Relaxed structures from a DFT study of the intrinsic stacking fault on (111) in a random zinc-blende In0.5Ga0.5P alloy

They can include metastable forms and reference structures, such as a clean host or a free molecule. Learned potentials proposed many of the starting structures, and made any amorphous part.

The alloy (36 Ga, 36 In and 72 P atoms), relaxed in r2SCAN:
144
Lattice="12.0444 -6.9538 0 0 13.9077 0 2.0074 1.159 19.6956" pbc="T T T"
In 10.019 8.104 0.348
Ga 4.095 -2.299 0.381
In 7.962 -2.317 0.351
Ga 2.109 1.171 0.383
Ga 6.016 1.163 0.401
In 0.04 4.609 0.385
Ga 7.952 4.623 0.427
In 12.051 4.63 0.39
Ga 6.001 8.056 0.393
In 9.962 1.219 0.467
Ga 4.046 4.629 0.465
In 2.063 8.088 0.455
P 2.023 1.176 2.745
P 6.168 1.108 2.789
P 7.909 4.554 2.817
P 6.037 7.992 2.758
P 4.204 11.625 2.765
P 8.092 -2.208 2.901
P 12.029 -2.166 2.925
P 12.029 4.462 2.914
P 3.963 4.789 2.866
P 10.044 8.098 2.859
P 10.025 1.198 3.021
P 1.885 8.08 2.98
Ga 6.111 -1.124 3.614
In 4.09 2.346 3.606
Ga 6.017 5.786 3.645
In 2.051 12.701 3.641
In 12.045 -4.571 3.731
Ga 10.047 -1.09 3.697
Ga 8.027 2.325 3.664
In 9.986 5.728 3.737
Ga 1.957 5.849 3.735
In 4.036 9.234 3.677
In 8.004 9.28 3.716
Ga 12.022 2.273 3.783
P 6.035 -1.173 5.993
P 8.048 2.474 6.05
P 10.094 -1.184 6.068
P 3.982 2.323 6.133
P 1.871 5.865 6.135
P 6.154 5.864 6.084
P 12.168 2.389 6.174
P 4.066 9.099 6.215
P 1.895 12.67 6.189
P 11.863 -4.562 6.273
P 10.045 5.81 6.283
P 8.005 9.132 6.252
In 4.02 4.724 6.905
Ga 8.06 4.673 6.949
In 8.05 -2.358 7.008
Ga 11.986 -2.273 6.95
In 1.913 1.161 6.996
In 6.064 1.169 6.981
In 10.062 1.191 6.969
Ga 11.996 4.628 6.986
Ga 2.034 8.122 6.965
Ga 6.048 8.071 7.022
In 4.027 11.524 6.982
Ga 9.972 8.083 7.053
P 11.892 -2.213 9.334
P 8.105 4.513 9.347
P 4.021 4.675 9.433
P 11.918 4.681 9.369
P 9.878 8.05 9.441
P 2.148 8.233 9.357
P 6.048 8.237 9.429
P 6.138 1.049 9.537
P 9.943 1.071 9.524
P 1.963 1.164 9.511
P 4.175 11.559 9.518
P 8.058 -2.346 9.569
Ga 8.044 2.277 10.248
In 6.11 5.826 10.235
Ga 9.962 5.775 10.175
In 11.931 -4.581 10.299
Ga 6.11 -1.215 10.306
Ga 9.99 -1.171 10.289
In 4.052 2.312 10.294
In 12.045 2.305 10.265
In 1.944 5.855 10.257
Ga 4.087 9.314 10.273
Ga 8.014 9.282 10.286
In 2.014 12.673 10.265
P 8.018 2.302 12.615
P 9.93 5.846 12.557
P 6.052 -1.284 12.657
P 10.136 -1.218 12.672
P 8.059 9.289 12.694
P 4.039 9.371 12.695
P 12.176 2.22 12.805
P 3.851 2.406 12.81
P 1.895 5.775 12.799
P 6.128 5.872 12.753
P 1.976 12.606 12.785
P 12.004 -4.5 12.853
Ga 8.06 7.009 13.449
In 4.032 -0.024 13.547
In 10.072 3.483 13.52
In 4.003 6.973 13.55
In 11.992 6.959 13.529
Ga 6.07 10.399 13.467
Ga 10.004 -3.434 13.55
In 8.064 -0.048 13.564
Ga 12.009 -0.042 13.561
In 6.003 3.487 13.604
Ga 1.932 3.556 13.612
Ga 2.036 10.39 13.566
P 8.07 6.901 15.809
P 10.012 -3.352 15.948
P 11.872 -0.049 15.94
P 1.943 10.482 15.947
P 6.162 10.474 15.854
P 1.969 3.624 15.994
P 8.017 0.019 16.131
P 4.177 0.078 16.064
P 5.929 3.391 16.14
P 10.104 3.392 16.065
P 4.009 6.823 16.078
P 12.053 6.833 16.056
Ga 11.996 -2.275 16.729
Ga 8.041 -2.291 16.807
Ga 10 1.14 16.819
In 2.047 1.205 16.806
Ga 12.015 4.592 16.821
In 1.92 8.082 16.767
In 6.076 8.102 16.783
In 10.021 8.141 16.803
In 4.081 11.585 16.801
Ga 6.075 1.161 16.935
Ga 4.003 4.59 16.878
In 8.025 4.604 16.893
P 12.023 -2.298 19.097
P 9.918 1.229 19.19
P 11.916 4.734 19.204
P 7.925 11.466 19.21
P 2.158 1.245 19.326
P 6.075 1.152 19.328
P 4.161 4.582 19.276
P 6.13 8.008 19.329
P 9.915 8.033 19.339
P 1.975 8.158 19.276
P 4.165 11.636 19.334
P 8.003 4.623 19.445

The alloy (36 Ga, 36 In and 72 P atoms), relaxed in r2SCAN:
144
Lattice="12.0444 -6.9538 0 0 13.9077 0 -2.0074 1.159 19.6902" pbc="T T T"
In 7.962 -2.316 0.346
Ga 4.106 -2.305 0.371
Ga 2.122 1.172 0.361
Ga 6.013 1.161 0.416
In 0.035 4.627 0.434
Ga 4.042 4.621 0.436
Ga 7.94 4.609 0.437
Ga 5.997 8.049 0.405
In 2.069 8.083 0.443
In 10.008 8.105 0.38
In 0.011 11.578 0.41
In 9.951 1.214 0.451
P 4.226 -2.292 2.749
P 2.059 1.178 2.712
P 6.168 1.11 2.817
P 7.884 4.531 2.829
P 3.966 4.777 2.824
P 6.023 7.982 2.776
P 8.093 -2.197 2.892
P 10.023 8.103 2.899
P 0.002 11.399 2.94
P 10.012 1.19 2.997
P -0.014 4.817 2.992
P 1.899 8.066 2.965
In 2.086 -1.198 3.6
Ga 6.115 -1.127 3.624
In 4.095 2.365 3.629
Ga 5.985 5.767 3.649
In 7.967 -4.599 3.729
Ga 10.011 -1.067 3.75
Ga 8.039 2.31 3.708
In 0.038 2.369 3.67
In 9.969 5.699 3.706
Ga 2.02 5.848 3.749
Ga -0.029 9.174 3.749
In 4.024 9.241 3.692
P 6.078 -1.173 6.013
P 2.039 -1.176 6.132
P 9.893 -1.077 6.143
P 8.141 2.401 6.118
P 6.033 5.816 6.093
P 0.035 9.088 6.127
P -0.021 2.318 6.188
P 4.055 2.471 6.165
P 9.905 5.711 6.237
P 2.148 5.855 6.153
P 4.003 9.143 6.234
P 7.826 9.355 6.268
Ga 7.953 -2.26 6.935
Ga 10.054 1.186 6.94
Ga 7.942 4.634 6.946
In -0.007 4.727 6.932
Ga 4.088 4.696 6.948
In 6.079 1.176 6.983
Ga 2.028 8.089 6.994
Ga 5.953 8.059 7.011
In 9.924 8.125 6.993
In -0.002 11.492 6.982
In 4.077 11.544 7.037
In 2.055 1.178 7.055
P 7.872 -2.212 9.323
P 10.173 1.291 9.337
P 4.107 4.534 9.347
P 7.875 4.683 9.338
P 5.859 8.036 9.411
P 2.023 8.256 9.408
P 5.939 1.062 9.534
P 0.001 4.682 9.455
P 9.984 8.122 9.51
P 0.148 11.554 9.519
P 2.121 1.06 9.594
P 4.056 11.56 9.589
In 9.962 -1.086 10.249
Ga 4.044 2.29 10.249
In 10.022 5.716 10.244
In 2.099 5.844 10.218
Ga 5.949 5.782 10.189
Ga 5.984 -1.174 10.307
In 0.022 2.318 10.311
In 8.031 2.314 10.261
Ga 0.064 9.318 10.274
Ga 4.001 9.275 10.276
In 7.903 9.325 10.285
Ga 2.091 12.686 10.307
P 4.012 2.311 12.617
P 5.921 5.85 12.565
P 6.124 -1.219 12.684
P 2.116 5.878 12.741
P 4.047 9.284 12.688
P 0.023 9.369 12.694
P 2.033 12.62 12.657
P 7.985 -4.499 12.843
P 9.92 -1.176 12.795
P 8.165 2.222 12.802
P -0.171 2.407 12.823
P 9.998 5.65 12.77
Ga 4.048 7.009 13.449
In 6.066 3.486 13.522
In -0.012 6.97 13.541
In 7.983 6.964 13.533
Ga 2.057 10.395 13.462
In 0.009 13.88 13.545
Ga 5.991 -3.438 13.554
Ga 9.953 -3.396 13.611
In 4.046 -0.046 13.554
Ga 7.995 -0.039 13.566
Ga 10.066 3.438 13.565
In 1.988 3.493 13.597
P 4.063 6.898 15.808
P 2.151 10.473 15.848
P 7.86 -0.049 15.945
P 9.976 3.528 15.947
P 6.005 -3.357 15.954
P 9.996 -3.331 15.994
P 4.005 0.016 16.12
P 0.161 0.079 16.064
P 1.913 3.393 16.134
P 6.099 3.392 16.064
P -0.002 6.824 16.069
P 8.044 6.835 16.06
Ga 7.987 -2.275 16.74
In 10.078 -5.747 16.821
Ga 4.031 -2.295 16.801
Ga 5.983 1.14 16.812
In 9.954 1.126 16.764
Ga 8.006 4.595 16.825
In 2.066 8.101 16.771
In 6.009 8.137 16.814
In 0.07 11.585 16.798
Ga 2.067 1.16 16.922
Ga -0.018 4.594 16.872
In 4.013 4.598 16.882
P 8.016 -2.298 19.113
P 5.892 1.227 19.181
P 7.9 4.737 19.209
P 3.914 11.458 19.203
P 2.067 1.148 19.313
P -1.863 1.245 19.345
P 10.004 1.204 19.273
P 0.129 4.589 19.269
P 2.118 8.004 19.313
P 0.151 11.635 19.33
P 3.985 4.613 19.431
P 5.897 8.025 19.351

The alloy (36 Ga, 36 In and 72 P atoms), relaxed in r2SCAN:
144
Lattice="12.0444 -6.9538 0 0 13.9077 0 0 -2.318 19.6899" pbc="T T T"
In 10.026 -5.811 0.341
Ga 4.107 -2.295 0.374
In 7.962 -2.309 0.374
Ga 2.12 1.182 0.395
Ga 6.009 1.165 0.403
In 0.03 4.611 0.394
Ga 4.043 4.609 0.425
Ga 7.951 4.604 0.431
Ga 6.002 8.041 0.408
In 0.006 11.581 0.422
In 9.944 1.205 0.452
In 2.061 8.073 0.475
P 4.225 -2.269 2.749
P 10.054 -5.811 2.85
P 6.155 1.119 2.795
P 2.048 1.199 2.762
P 7.895 4.523 2.825
P 3.959 4.753 2.808
P 6.03 7.966 2.777
P 8.094 -2.182 2.932
P 12.02 -2.163 2.937
P 9.99 1.18 2.997
P 12.022 4.46 2.952
P 1.879 8.05 3.006
In 2.073 -1.195 3.607
Ga 6.108 -1.092 3.643
Ga 5.979 5.73 3.621
In 4.028 9.254 3.643
In 8.008 -4.619 3.672
Ga 11.974 2.233 3.749
Ga 8.014 2.3 3.708
In 0.007 2.384 3.731
In 4.11 2.361 3.683
In 9.948 5.731 3.734
Ga 1.993 5.789 3.712
Ga 10.058 -1.077 3.758
P 6.053 -0.995 6.037
P 5.999 5.661 6.05
P 1.986 -1.139 6.138
P 11.921 2.239 6.122
P 8.031 2.343 6.125
P 2.051 5.607 6.099
P 8.08 -4.655 6.193
P 10.163 -1.076 6.157
P 4.158 2.387 6.243
P 4.041 9.265 6.164
P 11.908 -4.56 6.272
P 9.837 5.875 6.274
Ga 6.098 1.198 6.949
Ga 9.972 1.175 6.928
Ga 9.971 -5.759 7.011
In 4.069 -2.268 7.023
In 8.059 -2.258 6.993
In 2.011 1.236 6.985
Ga 4.057 4.642 6.973
Ga 7.933 4.603 6.971
In 11.946 4.635 6.958
Ga 0.037 4.672 6.974
In 1.988 8.017 6.956
In 6.053 8.014 7.036
P 6.125 1.036 9.346
P 9.9 1.222 9.322
P 9.889 -5.705 9.38
P 7.845 4.57 9.382
P 0.151 4.776 9.363
P 4.043 4.795 9.394
P 7.944 -2.399 9.544
P 2.02 1.192 9.498
P 11.999 4.64 9.481
P 2.148 8.08 9.498
P 4.138 -2.411 9.569
P 6.054 8.067 9.587
In 12.038 2.246 10.248
Ga 7.961 2.312 10.164
In 4.125 2.375 10.203
Ga 7.983 -4.65 10.299
In 11.982 -4.561 10.268
In 2.034 -1.179 10.319
Ga 6.051 -1.191 10.27
In 10.044 -1.147 10.257
Ga 6.006 5.799 10.294
In 9.909 5.82 10.284
Ga 2.084 5.852 10.278
Ga 4.095 9.211 10.285
P 7.931 2.377 12.549
P 6.015 -1.167 12.631
P 4.04 9.144 12.642
P 8.124 -4.692 12.68
P 4.129 2.406 12.729
P 6.055 5.806 12.698
P 2.038 5.896 12.697
P 11.931 -4.65 12.808
P 10.174 -1.25 12.799
P 1.834 -1.081 12.828
P 12.008 2.173 12.771
P 9.992 5.922 12.842
Ga 6.058 3.53 13.449
In 8.074 0.015 13.517
In 2.003 3.497 13.544
In 9.989 3.482 13.538
Ga 4.067 6.925 13.468
Ga 7.999 6.994 13.549
Ga 11.958 -6.876 13.608
In 6.048 -3.526 13.56
Ga 10 -3.512 13.561
In 3.989 0.022 13.59
Ga 0.033 6.916 13.564
In 2.022 10.394 13.55
P 6.068 3.425 15.807
P 9.865 -3.52 15.94
P 11.987 0.054 15.947
P 4.158 7.002 15.857
P 8.008 7.076 15.948
P 11.999 -6.807 15.991
P 6.007 -3.459 16.127
P 3.919 -0.08 16.127
P 8.107 -0.082 16.06
P 2.006 3.349 16.071
P 10.054 3.358 16.064
P 2.172 10.503 16.067
Ga 9.986 -5.748 16.73
Ga 7.988 -2.336 16.809
In 11.961 -2.347 16.762
Ga 10.015 1.116 16.825
In 4.072 4.628 16.779
In 8.017 4.661 16.808
In 2.077 8.104 16.819
Ga 6.04 8.138 16.811
In 0.049 11.637 16.815
Ga 4.068 -2.31 16.925
Ga 1.989 1.114 16.865
In 6.022 1.123 16.875
P 10.007 -5.776 19.1
P 7.894 -2.253 19.178
P 9.914 1.252 19.208
P 5.926 7.981 19.217
P 4.066 -2.322 19.317
P 12.01 -2.275 19.272
P 0.164 -2.238 19.337
P 2.139 1.104 19.258
P 4.121 4.525 19.324
P 7.91 4.543 19.345
P 5.999 1.137 19.422
P 2.158 8.15 19.355

The alloy (36 Ga, 36 In and 72 P atoms), relaxed in r2SCAN:
144
Lattice="12.0444 -6.9538 0 0 13.9077 0 -2.0074 1.159 19.6946" pbc="T T T"
Ga 4.1 -2.301 0.344
In 7.971 -2.321 0.368
Ga 2.124 1.177 0.373
Ga 6.014 1.161 0.396
In 0.045 4.621 0.4
Ga 7.94 4.615 0.434
Ga 6.005 8.052 0.414
In 10.021 8.095 0.358
In 0.006 11.582 0.409
In 9.939 1.209 0.478
Ga 4.039 4.627 0.453
In 2.055 8.092 0.452
P 4.211 -2.283 2.714
P 2.057 1.186 2.732
P 6.163 1.107 2.787
P 7.88 4.544 2.826
P 3.953 4.784 2.848
P 6.033 7.988 2.787
P 8.103 -2.207 2.925
P 0.002 4.803 2.948
P 10.048 8.086 2.871
P -0.017 11.416 2.939
P 9.983 1.178 3.031
P 1.866 8.088 2.976
In 2.078 -1.2 3.596
Ga 6.1 -1.129 3.589
In 4.112 2.359 3.627
In 4.016 9.254 3.642
In 8.011 -4.626 3.726
Ga 10.062 -1.1 3.749
Ga 8.003 2.326 3.702
In 0.028 2.378 3.681
In 9.959 5.707 3.731
Ga 5.979 5.768 3.653
Ga 1.99 5.865 3.744
Ga -0.073 9.203 3.751
P 6.035 -1.185 5.949
P 10.15 -1.22 6.131
P 7.979 2.45 6.102
P 6.003 5.823 6.089
P 2.023 5.96 6.139
P -0.149 9.211 6.118
P 2.032 12.731 6.123
P -0.048 2.362 6.203
P 4.154 2.413 6.158
P 4.031 9.172 6.163
P 9.894 5.697 6.269
P 8.141 9.171 6.257
Ga 10.054 -3.482 6.933
In 8.042 0.018 6.89
Ga 9.985 3.42 6.937
Ga -0.005 6.983 6.945
Ga 4.056 6.962 6.931
In 6.054 -3.491 7.005
In 4.075 0.02 7.017
In 2.048 3.558 6.974
Ga 6.044 3.58 6.958
Ga 7.968 6.897 6.989
In 1.957 10.355 7.016
In -0.041 13.869 7.004
P 10.023 -3.485 9.298
P 10.132 3.336 9.318
P 4.138 7.083 9.336
P 7.842 -0.076 9.427
P 5.93 3.557 9.376
P 7.918 6.88 9.378
P 0.007 7.079 9.355
P 5.871 -3.373 9.539
P 2.136 3.442 9.498
P 0.141 13.8 9.53
P 4.023 -0.002 9.574
P 2.026 10.409 9.57
In 9.997 -1.13 10.244
Ga 4.058 2.306 10.242
In 10.029 5.7 10.216
Ga 5.96 5.813 10.184
In 2.085 5.871 10.212
Ga 5.954 -1.155 10.336
In 0.009 2.314 10.266
In 8.001 2.31 10.251
Ga 0.031 9.296 10.269
Ga 4.01 9.291 10.293
In 7.963 9.288 10.282
Ga 2.083 12.688 10.298
P 4.017 2.295 12.62
P 5.907 5.861 12.573
P 6.117 -1.214 12.711
P 2.098 5.903 12.742
P 4.048 9.289 12.708
P 0.003 9.386 12.699
P 2.042 12.621 12.661
P 8.015 -4.515 12.848
P 9.935 -1.186 12.798
P 8.147 2.225 12.799
P -0.178 2.41 12.79
P 9.992 5.653 12.753
Ga 6.007 -3.446 13.548
In 6.054 3.494 13.533
Ga 4.036 7.015 13.463
In 7.979 6.953 13.547
Ga 2.05 10.399 13.471
In 0.008 13.883 13.523
Ga 9.966 -3.399 13.625
In 4.044 -0.047 13.586
Ga 8.002 -0.039 13.56
Ga 10.046 3.446 13.562
In 1.986 3.501 13.563
In -0.023 6.99 13.563
P 4.052 6.903 15.819
P 6.011 -3.359 15.949
P 7.864 -0.048 15.941
P 9.964 3.535 15.944
P 2.147 10.476 15.858
P 10.001 -3.33 16.003
P 0.159 0.083 16.045
P 4.001 0.016 16.142
P 1.909 3.396 16.108
P 6.089 3.394 16.075
P -0.007 6.835 16.088
P 8.042 6.831 16.073
Ga 7.987 -2.274 16.74
In 10.082 -5.749 16.817
Ga 4.036 -2.299 16.806
Ga 5.987 1.137 16.817
In 9.945 1.137 16.773
Ga 7.998 4.592 16.839
In 2.062 8.109 16.794
In 6.006 8.138 16.814
In 0.06 11.59 16.791
Ga 2.057 1.169 16.916
Ga -0.011 4.596 16.87
In 4.001 4.6 16.886
P 8.016 -2.302 19.111
P 5.896 1.218 19.186
P 7.897 4.729 19.224
P 3.923 11.458 19.21
P -1.849 1.242 19.338
P 2.062 1.155 19.306
P 9.993 1.211 19.281
P 0.143 4.586 19.265
P 2.114 8.013 19.339
P 5.899 8.027 19.35
P 0.144 11.637 19.323
P 3.981 4.618 19.437

The alloy (36 Ga, 36 In and 72 P atoms), relaxed in r2SCAN:
144
Lattice="12.0444 -6.9538 0 0 13.9077 0 0 -2.318 19.6908" pbc="T T T"
In 10.025 -5.811 0.356
Ga 4.101 -2.303 0.364
In 7.97 -2.317 0.359
Ga 2.124 1.182 0.381
Ga 6.006 1.163 0.404
In 0.037 4.625 0.395
Ga 4.041 4.627 0.444
Ga 7.936 4.618 0.43
Ga 6.001 8.053 0.408
In 0.002 11.579 0.422
In 9.94 1.206 0.477
In 2.049 8.099 0.464
P 4.214 -2.293 2.739
P 2.059 1.19 2.743
P 6.151 1.102 2.798
P 7.872 4.539 2.819
P 3.96 4.782 2.836
P 6.036 7.985 2.776
P 10.059 -5.826 2.868
P 8.105 -2.212 2.912
P 12.043 -2.145 2.94
P 9.984 1.168 3.031
P 12.02 4.453 2.954
P 1.863 8.097 2.99
In 2.071 -1.201 3.595
Ga 6.113 -1.137 3.601
Ga 5.978 5.774 3.649
In 8.017 -4.63 3.701
Ga 8.002 2.315 3.684
In 0.029 2.391 3.686
In 4.107 2.371 3.656
In 9.944 5.702 3.724
Ga 1.998 5.862 3.712
In 4.027 9.238 3.667
Ga 10.054 -1.109 3.755
Ga 11.958 2.243 3.786
P 6.068 -1.198 5.966
P 2.013 -1.17 6.12
P 10.136 -1.234 6.141
P 7.975 2.438 6.071
P 6 5.837 6.088
P 2.037 5.951 6.091
P 8.143 -4.741 6.224
P 11.988 -4.566 6.21
P 11.871 2.242 6.166
P 4.145 2.447 6.198
P 4.055 9.142 6.194
P 9.858 5.696 6.26
In 11.961 -6.978 6.946
In 8.056 0.036 6.94
Ga 6.084 3.601 6.935
Ga 0.019 6.922 6.913
In 6.081 -3.509 7.03
Ga 10.025 -3.496 6.961
In 4.087 0.021 6.952
Ga 9.936 3.431 6.959
In 2.024 3.593 7.016
Ga 4.038 6.919 6.969
Ga 7.952 6.922 6.998
In 1.97 10.346 6.975
P 9.866 -3.537 9.338
P 6.155 3.63 9.337
P 0.116 6.827 9.302
P 9.933 3.386 9.355
P 4.046 6.932 9.405
P 7.871 7.035 9.397
P 12.028 -6.979 9.456
P 4.155 -0.044 9.484
P 7.923 0.067 9.501
P 2.142 10.328 9.506
P 6.022 -3.461 9.577
P 2.021 3.618 9.551
Ga 7.972 -4.645 10.245
In 10.036 -1.174 10.247
In 12.042 2.228 10.217
In 4.128 2.38 10.235
Ga 7.973 2.352 10.199
Ga 6.012 5.841 10.247
Ga 4.088 9.192 10.237
In 11.971 -4.596 10.293
In 2.047 -1.178 10.305
Ga 6.048 -1.178 10.301
In 9.926 5.788 10.28
Ga 2.069 5.868 10.276
P 8.134 -4.7 12.648
P 7.918 2.395 12.584
P 4.049 9.133 12.614
P 6.016 -1.189 12.663
P 6.049 5.827 12.673
P 2.027 5.937 12.702
P 11.933 -4.656 12.834
P 10.17 -1.259 12.796
P 1.842 -1.074 12.82
P 11.999 2.182 12.752
P 4.124 2.413 12.763
P 10.001 5.911 12.845
In 8.073 0.017 13.522
In 1.995 3.525 13.541
Ga 6.049 3.555 13.461
Ga 4.067 6.934 13.473
Ga 8.004 6.993 13.533
In 2.029 10.392 13.521
Ga 11.964 -6.883 13.618
In 6.057 -3.553 13.561
Ga 9.995 -3.519 13.563
In 3.994 0.021 13.604
In 9.989 3.48 13.559
Ga 0.017 6.931 13.566
P 6.062 3.439 15.818
P 9.86 -3.524 15.941
P 11.974 0.06 15.946
P 4.159 7.003 15.857
P 8.012 7.078 15.937
P 12.004 -6.813 15.998
P 2.173 10.506 16.043
P 6.009 -3.467 16.126
P 3.917 -0.081 16.136
P 8.103 -0.081 16.067
P 2.001 3.36 16.072
P 10.055 3.356 16.081
Ga 9.991 -5.752 16.73
Ga 7.986 -2.336 16.814
In 11.953 -2.342 16.761
Ga 10.007 1.115 16.842
In 4.065 4.635 16.793
In 8.018 4.669 16.809
In 2.072 8.111 16.798
Ga 6.043 8.135 16.809
In 0.054 11.633 16.82
Ga 4.068 -2.317 16.918
Ga 1.989 1.123 16.868
In 6.017 1.13 16.879
P 10.02 -5.778 19.101
P 7.896 -2.252 19.184
P 9.902 1.253 19.226
P 5.927 7.984 19.21
P 4.067 -2.326 19.311
P 12.001 -2.262 19.272
P 0.163 -2.238 19.342
P 2.144 1.113 19.264
P 4.114 4.541 19.337
P 7.907 4.555 19.345
P 2.15 8.165 19.33
P 5.988 1.143 19.429

The alloy (36 Ga, 36 In and 72 P atoms), relaxed in r2SCAN:
144
Lattice="12.0444 -6.9538 0 0 13.9077 0 2.0074 1.159 19.6948" pbc="T T T"
In 7.967 -2.321 0.348
In 10.016 8.094 0.343
Ga 4.097 -2.297 0.361
Ga 2.118 1.177 0.381
Ga 6.011 1.161 0.404
In 0.041 4.617 0.398
Ga 7.933 4.616 0.432
In 12.047 4.623 0.41
Ga 6.003 8.051 0.411
In 9.94 1.205 0.469
Ga 4.04 4.63 0.458
In 2.044 8.098 0.462
P 2.051 1.195 2.743
P 4.21 11.635 2.737
P 6.162 1.105 2.795
P 7.874 4.541 2.824
P 6.044 7.988 2.782
P 8.102 -2.209 2.898
P 12.047 -2.151 2.943
P 12.03 4.457 2.942
P 3.96 4.793 2.854
P 10.049 8.084 2.853
P 9.989 1.17 3.019
P 1.861 8.102 2.989
Ga 6.117 -1.132 3.604
In 4.111 2.367 3.631
In 4.029 9.253 3.634
In 2.067 12.718 3.613
In 12.055 -4.571 3.689
Ga 10.051 -1.111 3.729
Ga 8.014 2.316 3.686
In 9.957 5.704 3.707
Ga 5.985 5.778 3.674
Ga 1.99 5.873 3.731
In 8.022 9.289 3.707
Ga 11.955 2.251 3.781
P 6.074 -1.194 5.973
P 10.123 -1.237 6.105
P 7.994 2.431 6.077
P 6.015 5.842 6.124
P 2.012 5.971 6.118
P 2.006 12.75 6.144
P 11.958 -4.58 6.216
P 11.859 2.253 6.162
P 4.149 2.431 6.164
P 9.884 5.701 6.236
P 4.059 9.168 6.152
P 8.156 9.189 6.232
Ga 12 -0.016 6.914
In 2.018 3.572 6.938
Ga 6.084 3.567 6.917
Ga 4.032 6.964 6.945
Ga 10.028 -3.463 6.995
In 4.094 0.018 6.967
In 8.072 0.027 6.952
Ga 9.941 3.456 6.977
Ga 8.009 6.941 6.988
In 11.958 6.93 7.016
In 1.97 10.341 6.952
In 6.079 10.397 7.029
P 11.881 -0.083 9.303
P 6.16 3.45 9.308
P 9.895 -3.387 9.397
P 2.001 3.459 9.446
P 9.927 3.52 9.388
P 4.03 7.077 9.358
P 8.137 7.079 9.375
P 4.18 -0.103 9.502
P 8.029 -0.003 9.522
P 11.949 6.873 9.546
P 2.113 10.302 9.478
P 6.053 10.426 9.577
Ga 9.983 -1.166 10.235
Ga 8.038 2.3 10.198
In 6.088 5.832 10.196
Ga 9.958 5.787 10.209
In 11.946 -4.602 10.324
Ga 6.11 -1.211 10.299
In 4.088 2.317 10.254
In 11.999 2.271 10.255
In 1.966 5.848 10.254
Ga 4.076 9.285 10.302
Ga 8.042 9.307 10.271
In 2.046 12.68 10.296
P 10.138 -1.218 12.641
P 8.005 2.292 12.584
P 9.912 5.844 12.594
P 6.06 -1.286 12.66
P 6.111 5.88 12.728
P 8.077 9.294 12.692
P 4.04 9.375 12.724
P 12.152 2.214 12.802
P 3.86 2.411 12.781
P 1.9 5.785 12.805
P 1.988 12.618 12.817
P 12.016 -4.507 12.878
Ga 10.016 -3.429 13.55
In 10.049 3.473 13.525
Ga 8.043 7.013 13.452
Ga 6.081 10.4 13.474
In 8.073 -0.05 13.556
In 4.05 -0.011 13.552
Ga 12.002 -0.045 13.557
In 6.005 3.495 13.588
Ga 1.945 3.56 13.607
In 4.002 6.977 13.57
In 11.988 6.951 13.551
Ga 2.023 10.389 13.565
P 8.055 6.907 15.812
P 10.018 -3.348 15.948
P 11.869 -0.053 15.937
P 1.933 10.481 15.948
P 6.166 10.478 15.859
P 1.978 3.623 15.991
P 8.019 0.019 16.124
P 4.182 0.085 16.067
P 5.928 3.395 16.125
P 10.099 3.39 16.069
P 4.011 6.83 16.093
P 12.053 6.832 16.077
Ga 12.004 -2.277 16.73
Ga 8.047 -2.29 16.809
Ga 9.997 1.137 16.816
In 2.051 1.206 16.817
Ga 12.009 4.59 16.835
In 1.913 8.082 16.768
In 6.072 8.113 16.802
In 10.013 8.142 16.801
In 4.075 11.587 16.793
Ga 6.081 1.167 16.927
Ga 4.003 4.593 16.877
In 8.019 4.606 16.888
P 12.03 -2.304 19.1
P 9.905 1.221 19.183
P 11.906 4.728 19.222
P 7.928 11.461 19.212
P 2.164 1.239 19.339
P 6.075 1.156 19.317
P 14.007 1.205 19.277
P 4.156 4.585 19.273
P 6.119 8.018 19.347
P 9.907 8.026 19.339
P 4.158 11.639 19.326
P 7.991 4.618 19.438
